Relaxed structures from a DFT study of interstitial H near the interface of HfO2 on Si(001)

They can include metastable forms and reference structures, such as a clean host or a free molecule. Learned potentials proposed many of the starting structures, and made any amorphous part.

A periodic cell (H5Hf39O90Si104, charge -1), relaxed in r2SCAN:
238
Lattice="10.8885 0 0 0 10.8885 0 -0.3885 -0.5417 31.6355" pbc="T T T"
O 1.323 9.316 0.149
O 1.187 4.119 0.262
Si 7.636 8.358 0.366
Si 0.16 10.453 0.39
Si 5.363 10.695 0.417
Si 2.404 3.045 0.522
Si 10.867 5.162 0.643
Si 7.445 3.153 0.722
Si 5.825 4.947 0.713
Si 2.393 8.191 0.671
Si 1.237 1.284 1.664
Si 9.325 9.446 1.679
Si 6.541 1.308 1.832
Si 9.303 3.995 1.914
Si 3.972 4.071 1.912
Si 6.696 6.767 1.881
Si 3.93 9.473 1.861
Si 1.144 6.716 1.956
Si 8.014 -0.054 3.098
Si 10.726 2.569 3.133
Si 2.551 -0.017 3.161
Si 5.28 8.093 3.214
Si 10.627 8.119 3.185
Si 5.214 2.623 3.266
Si 2.586 5.407 3.259
Si 8.049 5.44 3.281
Si 9.355 1.266 4.528
Si 1.191 3.981 4.52
Si 1.156 9.488 4.504
Si 6.666 9.48 4.516
Si 3.875 1.28 4.615
Si 6.623 4.026 4.554
Si 3.913 6.768 4.609
Si 9.383 6.771 4.64
Si 5.29 -0.08 5.907
Si 10.697 -0.077 5.911
Si 7.998 2.65 5.887
Si 2.525 2.657 5.942
Si 5.266 5.372 5.936
Si 10.755 5.364 5.916
Si 2.515 8.129 5.903
Si 7.987 8.13 5.935
Si 9.358 4.012 7.246
Si 1.159 1.291 7.274
Si 6.641 1.29 7.277
Si 3.899 4.016 7.307
Si 1.202 6.737 7.295
Si 6.635 6.744 7.271
Si 3.909 9.456 7.256
Si 9.353 9.465 7.309
Si 2.544 -0.07 8.599
Si 5.278 2.647 8.649
Si 10.697 2.662 8.621
Si 8.014 5.384 8.606
Si 5.251 8.077 8.616
Si 7.988 -0.066 8.668
Si 2.549 5.381 8.679
Si 10.709 8.087 8.658
Si 3.88 1.272 9.98
Si 9.359 1.321 10.006
Si 1.148 4.009 10.011
Si 6.662 4.04 9.974
Si 3.936 6.734 10.031
Si 9.356 6.707 10.021
Si 6.605 9.415 9.988
Si 1.212 9.462 9.984
Si 5.218 -0.121 11.32
Si -0.138 -0.042 11.327
Si 2.506 2.627 11.341
Si 8.026 2.72 11.356
Si 5.306 5.354 11.374
Si 10.707 5.362 11.422
Si 7.942 8.025 11.36
Si 2.562 8.107 11.361
Si 6.581 1.321 12.543
Si 9.354 9.45 12.569
Si 3.89 3.975 12.656
Si 1.246 6.731 12.729
Si 1.186 1.294 12.783
Si 9.347 4.036 12.847
Si 6.644 6.65 12.824
Si 3.888 9.443 12.781
Si 7.984 -0.006 13.788
Si 5.184 2.533 13.965
Si 10.713 8.144 13.951
Si 2.668 5.364 14.084
Si 5.241 8.04 14.12
Si 2.547 -0.055 14.178
Si -0.113 2.69 14.187
Si 8.004 5.338 14.305
H 6.067 3.459 14.733
Si 6.689 9.553 15.152
Si 9.215 1.289 15.274
Si 9.504 6.765 15.404
Si 1.151 9.398 15.416
Si 1.343 4.071 15.538
Si 3.961 1.268 15.553
Si 4.003 6.639 15.609
Si 8.13 8.321 16.445
Si 7.464 4.539 16.507
Si 10.343 10.592 16.527
Si 2.066 7.586 16.607
Si 5.553 -0.039 16.736
Si 0.38 5.88 16.7
Si 7.749 2.242 16.884
Si 3 2.983 16.896
Si 5.305 5.225 17.181
O 9.193 9.487 17.2
O 6.608 1.081 17.335
O 6.983 7.681 17.371
O 4.172 3.995 17.556
O 10.627 0.433 17.986
H 2.263 8.03 18.006
O 4.985 9.887 17.967
H 8.629 2.298 18.069
O 0.068 5.499 18.244
O 2.425 2.373 18.315
O 5.598 5.893 18.672
Hf 5.961 8.041 19.065
Hf 9.237 10.261 19.277
Hf 1 1.435 19.429
O 7.722 9.023 19.431
O 1.673 10.331 19.532
O 3.878 7.948 19.619
Hf 3.667 10.034 19.696
O 10.584 2.878 19.77
O 8.081 0.897 19.919
Hf 10.1 4.902 19.914
O 8.573 6.215 19.876
O 4.337 1.093 19.955
O 5.976 3.068 20.027
Hf 3.949 3.198 20.177
O 10.125 8.788 20.284
O 2.49 4.591 20.476
Hf 6.823 5.012 20.455
O 8.495 3.812 20.627
O 5.477 9.759 20.633
O 10.495 0.422 20.764
Hf 6.245 0.912 20.789
O 6.516 7.202 20.812
O 2.077 1.999 21.057
O 4.815 5.093 21.095
Hf 3.325 6.64 21.129
Hf 8.397 7.9 21.182
Hf 9.201 2.055 21.357
O 0.322 5.298 21.515
Hf 0.851 9.614 21.464
O 1.503 7.673 21.581
O 2.934 10.109 21.635
O 7.594 9.934 21.918
O 7.306 1.984 22.184
O 4.051 2.897 22.228
Hf 1.645 3.832 22.253
O 4.387 7.69 22.349
O 9.126 6.374 22.431
O 6.902 4.957 22.505
O -0.235 2.85 22.555
O 5.247 0.496 22.662
Hf 3.205 0.906 22.728
Hf 5.694 9.113 22.747
O 10.15 8.757 22.823
O 3.013 5.45 22.93
Hf 0.147 6.785 22.985
Hf 5.006 4.547 23.217
O 1.046 -0.24 23.273
O 7.416 7.995 23.282
O 9.208 0.8 23.407
O 2.031 2.284 23.666
Hf 8.61 9.786 23.726
O 0.845 5.066 24.049
Hf 7.827 6.034 24.018
Hf 0.202 1.503 24.076
Hf 6.782 1.514 24.087
O 1.623 7.754 24.344
O 5.984 3.271 24.413
O 3.295 -0.222 24.487
O 5.714 6.018 24.512
O 6.662 10.386 24.463
O 9.93 6.683 24.843
O 4.96 8.61 24.754
Hf 2.605 6.015 24.936
O 3.654 4.263 25.086
O 8.541 4.44 25.215
Hf 1.655 9.606 25.25
O 0.245 2.882 25.536
O 5.12 1.364 25.594
O 8.857 9.633 25.714
O 0.72 0.424 25.794
O 7.991 1.535 25.771
Hf 10.51 4.825 25.76
O 7.643 7.05 25.862
Hf 4.789 10.299 25.88
Hf 5.664 7.274 26.096
Hf 4.378 3.02 26.4
O 1.405 5.673 26.541
O 3.651 6.847 26.485
Hf 9.403 7.787 26.571
O 0.343 8.732 26.73
Hf 7.792 3.306 26.841
O 3.054 9.505 26.776
O 5.935 4.209 26.898
O 6.224 9.214 27.056
Hf 8.003 -0.117 27.31
O 2.503 2.711 27.338
Hf 0.474 1.843 27.352
O 9.769 3.396 27.355
O 9.893 6.009 27.513
O 4.495 0.339 27.937
O 9.816 0.513 27.866
O 7.093 1.719 28.023
Hf 2.327 6.678 28.111
O 6.103 6.746 28.114
O 8.892 8.913 28.22
O 1.433 0.234 28.546
O 7.824 4.341 28.742
O 3.671 5.301 28.677
Hf -0.071 9.734 28.676
O 4.728 2.965 28.762
Hf 3.121 9.941 28.788
Hf 5.855 4.904 28.879
Hf 10.086 4.636 29.015
O 1.641 8.472 28.992
O 0.528 2.987 29.09
O 6.935 -0.428 29.194
Hf 2.504 3.629 29.151
O 1.197 5.378 29.182
O 4.381 8.462 29.247
Hf 6.363 8.493 29.173
Hf 5.631 1.18 29.277
O 7.484 7.341 30.473
O 10.213 10.232 30.513
O 4.434 -0.025 30.651
O 2.776 2.416 30.723
O 5.352 4.851 30.797
H 7.266 2.275 30.877
O 9.767 5.107 30.916
H 2.654 6.973 31.149
O 6.091 9.003 31.567

A periodic cell (H5Hf39O90Si104, net moment 1 μB), relaxed in r2SCAN:
238
Lattice="10.8885 0 0 0 10.8885 0 -0.3885 -0.5417 31.6355" pbc="T T T"
O 1.344 9.335 0.15
O 1.207 4.132 0.263
Si 7.651 8.365 0.366
Si 0.174 10.464 0.393
Si 5.375 10.699 0.419
Si 2.421 3.056 0.524
Si -0.004 5.172 0.645
Si 7.466 3.164 0.716
Si 5.843 4.955 0.712
Si 2.409 8.204 0.669
Si 1.254 1.296 1.665
Si 9.342 9.455 1.679
Si 6.562 1.319 1.823
Si 9.322 4.005 1.914
Si 3.992 4.083 1.913
Si 6.714 6.776 1.882
Si 3.947 9.482 1.864
Si 1.162 6.729 1.953
Si 8.033 -0.04 3.095
Si 10.746 2.583 3.132
Si 2.57 -0.005 3.161
Si 5.3 8.104 3.214
Si 10.647 8.131 3.184
Si 5.242 2.634 3.261
Si 2.606 5.423 3.256
Si 8.07 5.451 3.281
Si 9.376 1.28 4.526
Si 1.212 3.996 4.515
Si 1.176 9.5 4.503
Si 6.686 9.495 4.512
Si 3.902 1.293 4.607
Si 6.648 4.036 4.553
Si 3.931 6.783 4.608
Si 9.405 6.782 4.638
Si 5.312 -0.065 5.904
Si 10.72 -0.061 5.907
Si 2.556 2.675 5.928
Si 8.026 2.665 5.89
Si 5.287 5.385 5.929
Si 10.779 5.379 5.916
Si 2.536 8.146 5.906
Si 8.008 8.146 5.927
Si 1.199 1.307 7.257
Si 6.661 1.308 7.273
Si 3.919 4.035 7.302
Si 9.391 4.025 7.251
Si 1.222 6.753 7.298
Si 6.655 6.758 7.258
Si 3.932 9.475 7.258
Si 9.372 9.48 7.3
Si 2.571 -0.046 8.601
Si 5.295 2.665 8.644
Si 10.758 2.679 8.61
Si 8.033 5.403 8.594
Si 5.273 8.087 8.608
Si 8.01 -0.049 8.657
Si 2.575 5.399 8.681
Si 10.728 8.108 8.653
Si 3.898 1.307 9.99
Si 9.415 1.33 9.967
Si 1.195 4.024 10.029
Si 6.671 4.068 9.96
Si 9.368 6.729 10.009
Si 3.952 6.758 10.033
Si 6.618 9.438 9.974
Si 1.234 9.484 9.977
Si 5.214 -0.118 11.309
Si -0.111 -0.028 11.329
Si 8.1 2.758 11.273
Si 7.959 8.062 11.346
Si 2.555 2.651 11.391
Si 5.326 5.381 11.376
Si 10.732 5.393 11.401
Si 2.575 8.136 11.361
Si 6.81 1.191 12.361
Si 9.401 9.436 12.569
Si 3.908 4.057 12.713
Si 1.248 6.759 12.725
Si 1.197 1.313 12.793
Si 9.376 4.049 12.804
Si 6.629 6.723 12.805
Si 3.886 9.472 12.797
H 6.033 2.017 13.497
Si 8.058 -0.037 13.792
Si 10.709 8.118 13.954
Si 2.639 5.418 14.102
Si 5.22 8.072 14.149
Si 2.538 -0.035 14.198
Si -0.114 2.722 14.177
Si 7.99 5.367 14.208
Si 4.999 2.946 14.422
Si 6.668 9.605 15.143
Si 9.227 1.322 15.28
Si 9.454 6.774 15.415
Si 1.106 9.42 15.431
Si 1.314 4.104 15.529
Si 3.911 6.718 15.649
Si 3.881 1.293 15.655
Si 6.594 4.094 15.69
Si 8.096 8.358 16.436
Si 10.312 -0.276 16.556
Si 0.319 5.874 16.724
Si 1.97 7.625 16.665
Si 5.541 -0.008 16.752
Si 7.673 2.294 16.775
Si 2.899 3.002 16.944
Si 5.134 5.242 17.162
O 9.168 9.497 17.2
O 6.624 1.118 17.322
O 6.965 7.667 17.336
O 4.035 4.042 17.647
O 10.574 0.447 18.014
H 8.407 2.814 17.955
O 5.001 9.897 17.965
H 2.158 8.052 18.07
O -0.034 5.42 18.233
O 2.339 2.409 18.366
O 5.708 5.813 18.587
Hf 5.966 8.025 19.052
Hf 9.211 10.253 19.309
O 7.711 8.998 19.409
Hf 0.971 1.419 19.474
O 1.657 10.319 19.536
O 3.894 7.916 19.587
Hf 3.66 10.02 19.707
O 10.544 2.855 19.792
O 8.555 6.171 19.849
O 8.06 0.917 19.887
O 4.305 1.086 19.922
O 5.949 3.041 20.033
Hf 10.089 4.878 19.979
Hf 3.907 3.195 20.181
O 10.108 8.765 20.295
O 2.46 4.586 20.494
Hf 6.81 4.986 20.463
O 5.479 9.759 20.62
O 8.48 3.796 20.664
O 10.465 0.395 20.788
Hf 6.219 0.94 20.77
O 6.507 7.168 20.78
O 2.058 1.983 21.083
O 4.796 5.087 21.062
Hf 3.321 6.639 21.142
Hf 8.382 7.877 21.185
Hf 9.19 2.029 21.389
Hf 0.842 9.597 21.477
O 0.329 5.293 21.55
O 1.503 7.664 21.58
O 2.932 10.093 21.633
O 7.628 9.9 21.885
O 7.29 1.967 22.188
O 4.021 2.903 22.232
Hf 1.651 3.828 22.293
O 4.397 7.698 22.335
O 9.123 6.362 22.419
O 6.883 4.954 22.506
O 5.23 0.493 22.642
O -0.24 2.844 22.565
Hf 3.186 0.891 22.744
Hf 5.698 9.128 22.745
O 10.165 8.749 22.841
O 3.019 5.461 22.938
Hf 0.147 6.782 23.003
Hf 4.994 4.545 23.223
O 1.053 -0.233 23.268
O 7.412 7.982 23.265
O 9.204 0.794 23.402
O 2.027 2.276 23.691
Hf 8.612 9.776 23.723
Hf 7.824 6.025 24.023
Hf 0.196 1.498 24.093
Hf 6.776 1.507 24.1
O 0.853 5.059 24.065
O 1.623 7.751 24.346
O 5.953 3.258 24.411
O 6.668 10.375 24.423
O 3.292 -0.23 24.494
O 5.716 6.011 24.516
O 9.925 6.674 24.842
O 4.964 8.61 24.753
Hf 2.608 6.018 24.954
O 3.651 4.264 25.09
O 8.539 4.433 25.217
Hf 1.651 9.598 25.266
O 0.243 2.878 25.545
O 5.131 1.345 25.604
O 8.855 9.632 25.712
O 0.716 0.417 25.799
O 7.989 1.531 25.77
Hf 10.51 4.822 25.771
O 7.645 7.053 25.853
Hf 4.776 10.288 25.897
Hf 5.669 7.274 26.097
Hf 4.387 3.016 26.395
O 3.655 6.852 26.493
O 1.405 5.679 26.552
Hf 9.402 7.786 26.577
O 0.342 8.726 26.734
O 3.049 9.505 26.788
Hf 7.8 3.303 26.857
O 5.943 4.205 26.895
O 6.227 9.216 27.051
Hf 8.007 -0.119 27.318
O 2.511 2.71 27.338
Hf 0.481 1.842 27.363
O 9.776 3.398 27.365
O 9.89 6.008 27.516
O 4.494 0.335 27.947
O 9.819 0.513 27.87
O 7.098 1.716 28.027
Hf 2.334 6.683 28.124
O 6.113 6.747 28.112
O 8.892 8.914 28.221
O 1.436 0.235 28.552
O 7.827 4.339 28.747
O 3.678 5.302 28.68
Hf -0.068 9.735 28.685
O 4.735 2.966 28.759
Hf 3.124 9.943 28.811
Hf 5.859 4.904 28.879
Hf 10.096 4.64 29.024
O 1.642 8.475 29.001
O 0.537 2.988 29.095
O 6.935 -0.43 29.195
Hf 2.514 3.63 29.152
O 1.203 5.38 29.187
O 4.383 8.455 29.244
Hf 6.368 8.49 29.177
Hf 5.633 1.18 29.282
O 7.497 7.346 30.474
O 10.217 10.238 30.518
O 4.434 -0.031 30.652
O 2.793 2.42 30.726
O 5.363 4.86 30.797
H 7.29 2.289 30.871
O 9.777 5.115 30.922
H 2.67 6.986 31.147
O 6.101 9.006 31.567

A periodic cell (H5Hf39O90Si104, net moment 1 μB), relaxed in r2SCAN:
238
Lattice="10.8885 0 0 0 10.8885 0 -0.3885 -0.5417 31.6355" pbc="T T T"
O 1.345 9.336 0.156
O 1.208 4.134 0.268
Si 7.649 8.368 0.373
Si 0.174 10.465 0.399
Si 5.372 10.7 0.425
Si 2.422 3.058 0.532
Si -0.004 5.173 0.649
Si 7.464 3.164 0.727
Si 5.845 4.957 0.717
Si 2.408 8.205 0.68
Si 1.253 1.298 1.673
Si 9.34 9.459 1.687
Si 6.555 1.322 1.834
Si 9.322 4.007 1.922
Si 3.992 4.086 1.921
Si 6.713 6.778 1.889
Si 3.945 9.483 1.875
Si 1.158 6.731 1.963
Si 8.029 -0.036 3.103
Si 10.746 2.585 3.143
Si 2.568 -0.002 3.172
Si 5.3 8.105 3.224
Si 10.644 8.134 3.195
Si 5.237 2.639 3.276
Si 2.605 5.424 3.265
Si 8.069 5.454 3.291
Si 9.372 1.283 4.535
Si 1.214 3.997 4.528
Si 1.174 9.503 4.516
Si 6.684 9.498 4.522
Si 3.897 1.295 4.623
Si 6.648 4.041 4.569
Si 3.931 6.782 4.62
Si 9.403 6.785 4.651
Si 5.311 -0.063 5.918
Si 10.714 -0.057 5.919
Si 8.027 2.668 5.905
Si 5.288 5.39 5.949
Si 10.779 5.38 5.925
Si 2.537 8.148 5.916
Si 8.006 8.152 5.94
Si 2.551 2.676 5.95
Si 1.18 1.314 7.276
Si 6.661 1.31 7.287
Si 3.928 4.028 7.322
Si 9.388 4.035 7.266
Si 1.223 6.753 7.306
Si 6.65 6.775 7.278
Si 3.925 9.482 7.271
Si 9.369 9.485 7.316
Si 2.563 -0.036 8.611
Si 10.742 2.689 8.641
Si 8.027 5.412 8.607
Si 5.266 8.104 8.634
Si 8.008 -0.045 8.68
Si 5.306 2.658 8.673
Si 2.579 5.398 8.689
Si 10.73 8.11 8.662
Si 3.909 1.28 10.011
Si 9.412 1.323 10.006
Si 1.211 4.021 10.043
Si 6.702 4.057 9.985
Si 3.959 6.747 10.046
Si 9.376 6.73 10.018
Si 6.626 9.44 10.01
Si 1.237 9.479 9.983
Si -0.098 -0.029 11.337
Si 8.113 2.741 11.341
Si 5.225 -0.133 11.364
Si 2.58 2.657 11.41
Si 5.328 5.365 11.393
Si 10.746 5.396 11.404
Si 2.574 8.125 11.364
Si 7.968 8.059 11.359
H 5.468 2.514 11.618
Si 6.406 1.585 12.484
Si 9.335 9.516 12.572
Si 1.229 6.781 12.73
Si 1.207 1.321 12.798
Si 3.937 4.04 12.761
Si 9.398 4.061 12.812
Si 6.63 6.719 12.812
Si 3.877 9.454 12.803
Si 7.943 0.09 13.747
Si 10.669 8.172 13.956
Si 2.628 5.436 14.105
Si 2.551 -0.03 14.2
Si -0.107 2.726 14.184
Si 5.245 2.728 14.222
Si 8 5.364 14.212
Si 5.22 8.071 14.153
Si 6.658 9.637 15.116
Si 9.208 1.334 15.267
Si 9.457 6.783 15.407
Si 1.108 9.433 15.427
Si 1.306 4.111 15.536
Si 3.943 1.31 15.605
Si 6.605 4.041 15.65
Si 3.91 6.736 15.655
Si 8.096 8.376 16.41
Si 10.303 -0.267 16.541
Si 0.324 5.888 16.73
Si 1.972 7.641 16.671
Si 5.547 -0.004 16.76
Si 7.689 2.294 16.801
Si 2.905 2.989 16.918
Si 5.141 5.226 17.122
O 9.159 9.506 17.185
O 6.643 1.106 17.337
O 6.944 7.703 17.295
O 4.033 4.038 17.596
O 10.568 0.45 18.004
H 8.42 2.807 17.985
O 5.002 9.895 17.967
H 2.146 8.084 18.072
O -0.032 5.438 18.239
O 2.348 2.361 18.321
O 5.736 5.791 18.542
Hf 5.965 8.017 19.034
Hf 9.215 10.245 19.3
O 7.712 8.989 19.398
Hf 0.977 1.411 19.463
O 1.658 10.31 19.532
O 3.899 7.901 19.577
Hf 3.663 10.01 19.703
O 10.557 2.853 19.785
O 8.559 6.162 19.843
O 8.069 0.907 19.884
O 4.314 1.073 19.925
O 5.959 3.028 20.027
Hf 10.097 4.872 19.979
Hf 3.921 3.181 20.194
O 10.106 8.759 20.294
Hf 6.816 4.973 20.448
O 2.466 4.571 20.485
O 5.48 9.742 20.618
O 8.488 3.788 20.662
O 10.472 0.39 20.778
Hf 6.229 0.915 20.771
O 6.507 7.151 20.756
O 4.802 5.075 21.049
O 2.067 1.977 21.071
Hf 3.325 6.63 21.136
Hf 8.376 7.866 21.173
Hf 9.196 2.02 21.384
O 0.338 5.289 21.548
Hf 0.845 9.591 21.474
O 1.508 7.659 21.575
O 2.937 10.082 21.629
O 7.622 9.901 21.881
O 7.296 1.954 22.184
O 4.031 2.894 22.233
Hf 1.655 3.821 22.287
O 4.405 7.684 22.33
O 9.13 6.36 22.412
O 6.889 4.954 22.496
O 5.233 0.481 22.641
O -0.235 2.838 22.56
Hf 3.188 0.879 22.743
Hf 5.695 9.122 22.747
O 10.175 8.748 22.844
O 3.026 5.45 22.933
Hf 0.153 6.778 23.001
Hf 5.005 4.541 23.22
O 1.064 -0.233 23.26
O 7.412 7.975 23.251
O 9.212 0.784 23.396
O 2.032 2.271 23.684
Hf 8.614 9.769 23.718
Hf 7.831 6.02 24.018
Hf 0.2 1.492 24.09
Hf 6.78 1.501 24.097
O 0.859 5.054 24.062
O 1.631 7.745 24.344
O 5.968 3.256 24.401
O 6.671 10.368 24.424
O 3.298 -0.238 24.492
O 5.723 6.005 24.513
O 9.93 6.669 24.838
O 4.966 8.602 24.753
Hf 2.613 6.008 24.951
O 3.659 4.256 25.09
O 8.544 4.429 25.214
Hf 1.656 9.591 25.267
O 0.248 2.873 25.543
O 5.132 1.344 25.599
O 8.861 9.628 25.707
O 0.722 0.412 25.795
O 7.994 1.526 25.766
Hf 10.514 4.816 25.77
O 7.65 7.053 25.844
Hf 4.782 10.283 25.896
Hf 5.674 7.268 26.097
Hf 4.387 3.009 26.402
O 1.41 5.674 26.549
O 3.66 6.844 26.491
Hf 9.408 7.782 26.574
O 0.347 8.72 26.731
O 3.053 9.499 26.787
Hf 7.803 3.298 26.854
O 5.945 4.198 26.894
O 6.23 9.209 27.05
Hf 8.012 -0.125 27.315
O 2.513 2.705 27.341
Hf 0.484 1.837 27.363
O 9.78 3.393 27.361
O 9.893 6.003 27.513
O 4.498 0.33 27.945
O 9.822 0.507 27.868
O 7.1 1.709 28.023
Hf 2.34 6.678 28.123
O 6.12 6.741 28.111
O 8.897 8.909 28.218
O 1.438 0.23 28.55
O 7.83 4.333 28.745
O 3.681 5.296 28.682
Hf -0.066 9.73 28.689
O 4.738 2.959 28.761
Hf 3.127 9.938 28.811
Hf 5.862 4.898 28.881
Hf 10.097 4.636 29.023
O 1.644 8.471 29
O 0.538 2.984 29.095
O 6.939 -0.436 29.192
Hf 2.514 3.626 29.156
O 1.206 5.376 29.185
O 4.383 8.447 29.241
Hf 6.368 8.485 29.18
Hf 5.638 1.174 29.282
O 7.496 7.348 30.48
O 10.221 10.235 30.52
O 4.436 -0.035 30.651
O 2.792 2.421 30.732
O 5.369 4.857 30.799
H 7.286 2.285 30.882
O 9.78 5.112 30.921
H 2.671 6.987 31.159
O 6.099 9.007 31.572

A periodic cell (H5Hf39O90Si104, net moment 1 μB), relaxed in r2SCAN:
238
Lattice="10.8885 0 0 0 10.8885 0 -0.3885 -0.5417 31.6355" pbc="T T T"
O 1.327 9.347 0.155
O 1.191 4.147 0.269
Si 7.638 8.38 0.378
Si 0.158 10.478 0.397
Si 5.358 10.708 0.424
Si 2.405 3.072 0.536
Si 10.867 5.188 0.647
Si 7.444 3.176 0.727
Si 5.827 4.97 0.717
Si 2.39 8.217 0.682
Si 1.234 1.312 1.67
Si 9.324 9.477 1.689
Si 6.534 1.336 1.836
Si 9.301 4.024 1.918
Si 3.972 4.105 1.923
Si 6.694 6.792 1.887
Si 3.926 9.499 1.873
Si 1.138 6.746 1.964
Si 8.012 -0.019 3.105
Si 10.724 2.601 3.137
Si 2.549 0.015 3.168
Si 5.282 8.121 3.219
Si 10.625 8.152 3.196
Si 5.216 2.658 3.277
Si 2.584 5.441 3.268
Si 8.048 5.471 3.287
Si 9.353 1.305 4.535
Si 1.186 4.015 4.524
Si 1.155 9.524 4.514
Si 6.664 9.513 4.519
Si 3.871 1.316 4.621
Si 6.625 4.066 4.567
Si 3.912 6.805 4.615
Si 9.378 6.805 4.649
Si 5.289 -0.045 5.908
Si 10.697 -0.035 5.919
Si 2.52 2.695 5.947
Si 8.005 2.695 5.898
Si 5.265 5.417 5.949
Si 10.751 5.398 5.921
Si 2.52 8.17 5.91
Si 7.984 8.17 5.942
Si 1.159 1.333 7.287
Si 6.64 1.33 7.27
Si 3.896 4.052 7.307
Si 9.361 4.056 7.27
Si 1.203 6.773 7.289
Si 6.63 6.796 7.287
Si 3.908 9.502 7.268
Si 9.352 9.505 7.311
Si 2.548 -0.022 8.616
Si 5.275 2.678 8.641
Si 10.707 2.706 8.648
Si 8.004 5.433 8.62
Si 5.251 8.14 8.64
Si 10.718 8.126 8.647
Si 7.993 -0.01 8.663
Si 2.544 5.417 8.676
Si 3.88 1.327 10.002
Si 9.354 1.365 10.02
Si 1.166 4.053 10.04
Si 6.635 4.08 9.967
Si 3.906 6.789 10.023
Si 9.353 6.774 10.014
Si 1.205 9.507 9.982
Si 6.589 9.524 10.002
Si -0.129 0.003 11.335
Si 5.248 5.384 11.344
Si 7.962 8.15 11.321
Si 5.218 -0.026 11.378
Si 2.537 2.678 11.391
Si 8.008 2.767 11.355
Si 10.702 5.415 11.416
Si 2.548 8.156 11.363
H 7.732 5.654 11.867
Si 6.584 1.425 12.629
Si 9.365 9.506 12.592
Si 3.928 4.024 12.733
Si 6.748 6.621 12.699
Si 1.241 6.764 12.726
Si 1.216 1.306 12.797
Si 9.377 4.043 12.825
Si 3.902 9.46 12.782
Si 7.991 0.044 13.814
Si 10.69 8.14 13.961
Si 5.278 2.691 14.139
Si 2.644 5.406 14.1
Si 5.241 8.05 14.124
Si 2.565 -0.053 14.196
Si -0.1 2.701 14.177
Si 8.037 5.323 14.288
Si 6.691 9.565 15.136
Si 9.25 1.31 15.308
Si 9.49 6.763 15.442
Si 1.126 9.41 15.431
Si 1.322 4.08 15.528
Si 3.972 1.294 15.569
Si 6.595 3.995 15.644
Si 3.94 6.706 15.633
Si 8.119 8.334 16.445
Si 10.332 10.592 16.564
Si 5.555 -0.046 16.746
Si 0.367 5.859 16.739
Si 2.007 7.617 16.659
Si 7.69 2.259 16.805
Si 2.917 2.951 16.901
Si 5.144 5.189 17.121
O 9.181 9.48 17.207
O 6.658 1.054 17.331
O 6.977 7.644 17.331
O 4.031 4.006 17.593
O 10.589 0.42 18.026
H 8.383 2.803 17.998
O 5 9.868 17.96
H 2.201 8.06 18.058
O 0.007 5.418 18.249
O 2.349 2.307 18.292
O 5.733 5.753 18.543
Hf 5.972 7.992 19.039
Hf 9.224 10.226 19.312
O 7.715 8.976 19.407
Hf 0.991 1.391 19.468
O 1.669 10.287 19.545
O 3.906 7.88 19.583
Hf 3.673 9.992 19.706
O 10.572 2.835 19.788
O 8.576 6.144 19.846
O 8.083 0.895 19.886
O 4.33 1.054 19.928
O 5.973 3.008 20.031
Hf 10.114 4.855 19.98
Hf 3.939 3.162 20.206
O 10.113 8.739 20.306
Hf 6.828 4.95 20.449
O 2.479 4.551 20.488
O 5.487 9.719 20.622
O 8.502 3.772 20.665
O 10.483 0.373 20.788
Hf 6.245 0.889 20.775
O 6.517 7.123 20.752
O 2.086 1.962 21.074
O 4.814 5.054 21.056
Hf 3.335 6.611 21.141
Hf 8.383 7.846 21.174
Hf 9.207 2.005 21.388
Hf 0.857 9.576 21.48
O 0.349 5.276 21.551
O 1.52 7.642 21.581
O 2.951 10.065 21.637
O 7.625 9.897 21.886
O 7.305 1.938 22.186
O 4.049 2.875 22.242
Hf 1.664 3.806 22.289
O 4.419 7.664 22.333
O 9.14 6.348 22.417
O 6.901 4.941 22.498
O 5.242 0.464 22.645
O -0.223 2.824 22.562
Hf 3.198 0.864 22.747
Hf 5.699 9.109 22.754
O 3.036 5.431 22.937
O 10.185 8.737 22.854
Hf 0.163 6.766 23.005
Hf 5.018 4.527 23.226
O 7.418 7.964 23.247
O 1.075 -0.245 23.265
O 9.223 0.772 23.4
O 2.042 2.258 23.687
Hf 8.622 9.758 23.718
Hf 7.839 6.01 24.019
Hf 0.21 1.48 24.094
Hf 6.786 1.489 24.098
O 0.866 5.042 24.065
O 1.641 7.732 24.348
O 5.99 3.249 24.408
O 6.678 10.356 24.433
O 3.304 -0.252 24.496
O 5.73 5.994 24.515
O 9.938 6.659 24.842
O 4.971 8.592 24.755
Hf 2.621 5.994 24.954
O 3.668 4.241 25.095
O 8.55 4.422 25.215
Hf 1.661 9.579 25.271
O 0.254 2.863 25.545
O 5.132 1.336 25.594
O 8.869 9.62 25.708
O 0.73 0.402 25.8
O 8 1.516 25.767
Hf 10.521 4.807 25.772
O 7.656 7.047 25.843
Hf 4.787 10.275 25.898
Hf 5.679 7.258 26.099
Hf 4.388 2.995 26.411
O 3.665 6.836 26.492
O 1.416 5.664 26.552
Hf 9.414 7.775 26.575
O 0.354 8.71 26.735
Hf 7.803 3.291 26.85
O 3.058 9.491 26.79
O 5.944 4.19 26.898
O 6.235 9.201 27.052
Hf 8.016 -0.132 27.313
O 2.514 2.697 27.346
Hf 0.485 1.829 27.366
O 9.78 3.385 27.361
O 9.897 5.995 27.514
O 4.5 0.327 27.942
O 9.825 0.5 27.868
O 7.1 1.702 28.019
Hf 2.342 6.675 28.124
O 6.125 6.735 28.113
O 8.902 8.901 28.218
O 1.439 0.225 28.555
O 7.831 4.326 28.745
O 3.682 5.292 28.68
Hf -0.065 9.724 28.694
O 4.739 2.954 28.768
Hf 3.129 9.936 28.814
Hf 5.863 4.892 28.882
Hf 10.096 4.63 29.024
O 1.646 8.468 29.005
O 0.537 2.98 29.096
O 6.941 -0.441 29.193
Hf 2.512 3.625 29.158
O 1.207 5.374 29.186
O 4.382 8.441 29.242
Hf 6.366 8.482 29.179
Hf 5.642 1.169 29.281
O 7.491 7.357 30.488
O 10.208 10.245 30.517
O 4.426 -0.034 30.645
O 2.783 2.43 30.741
O 5.361 4.866 30.797
H 7.264 2.296 30.882
O 9.771 5.124 30.916
H 2.655 6.995 31.164
O 6.087 9.018 31.576
